Relaxed crystal structures

KO2 (I4/mmm), relaxed in r2SCAN:
{"group": "I4/mmm", "cell": {"a": 3.862, "c": 6.626}, "sites": [["K", "2a", 0, 0, 0], ["O", "4e", 0, 0, 0.3995]]}

KBrO3 (R3m), relaxed in r2SCAN:
{"group": "R3m", "cell": {"a": 5.892, "c": 9.404}, "sites": [["K", "3a", 0, 0, 0], ["Br", "3a", 0, 0, 0.6047], ["O", "9b", 0.8498, 0.1502, 0.5389]]}

K2O3(ClO4) (Pmn21), relaxed in r2SCAN:
{"group": "Pmn2_1", "cell": {"a": 5.439, "b": 8.751, "c": 7.347}, "sites": [["K", "2a", 0, 0.9056, 0.144], ["K", "2a", 0, 0.4357, 0.3456], ["Cl", "2a", 0, 0.8193, 0.6772], ["O", "2a", 0, 0.6627, 0.6168], ["O", "2a", 0, 0.9238, 0.5245], ["O", "4b", 0.2174, 0.8472, 0.7878], ["O", "4b", 0.2068, 0.3419, 0.6815], ["O", "2a", 0, 0.3327, 0.781]]}

KO3 (Cmcm), relaxed in r2SCAN:
{"group": "Cmcm", "cell": {"a": 5.605, "b": 6.69, "c": 7.143}, "sites": [["K", "4a", 0, 0, 0], ["O", "4c", 0, 0.5965, 0.25], ["O", "8g", 0.2003, 0.7082, 0.25]]}

K2O3(ClO4) (Cmcm), relaxed in r2SCAN:
{"group": "Cmcm", "cell": {"a": 5.32, "b": 14.79, "c": 7.716}, "sites": [["K", "8f", 0, 0.3588, 0.0106], ["Cl", "4c", 0, 0.0448, 0.25], ["O", "8f", 0, 0.1005, 0.0957], ["O", "8g", 0.2262, 0.9898, 0.25], ["O", "8g", 0.2107, 0.7596, 0.25], ["O", "4c", 0, 0.8101, 0.25]]}

K2O3(ClO4) (Pmn21), relaxed in r2SCAN:
{"group": "Pmn2_1", "cell": {"a": 7.995, "b": 7.002, "c": 5.76}, "sites": [["K", "4b", 0.2456, 0.3135, 0.175], ["Cl", "2a", 0, 0.8521, 0.2172], ["O", "2a", 0, 0.0232, 0.0749], ["O", "2a", 0, 0.906, 0.4609], ["O", "4b", 0.1491, 0.742, 0.1675], ["O", "2a", 0, 0.4311, 0.48], ["O", "2a", 0, 0.3309, 0.6794], ["O", "2a", 0, 0.4456, 0.8667]]}

K2O3(ClO4) (Pmn21), relaxed in PBEsol:
{"group": "Pmn2_1", "cell": {"a": 7.867, "b": 8.027, "c": 5.425}, "sites": [["K", "4b", 0.2475, 0.3078, 0.175], ["Cl", "2a", 0, 0.893, 0.2319], ["O", "2a", 0, 0.0634, 0.1394], ["O", "2a", 0, 0.8958, 0.501], ["O", "4b", 0.1519, 0.8073, 0.1465], ["O", "2a", 0, 0.4648, 0.4644], ["O", "2a", 0, 0.3714, 0.6714], ["O", "2a", 0, 0.4641, 0.8784]]}
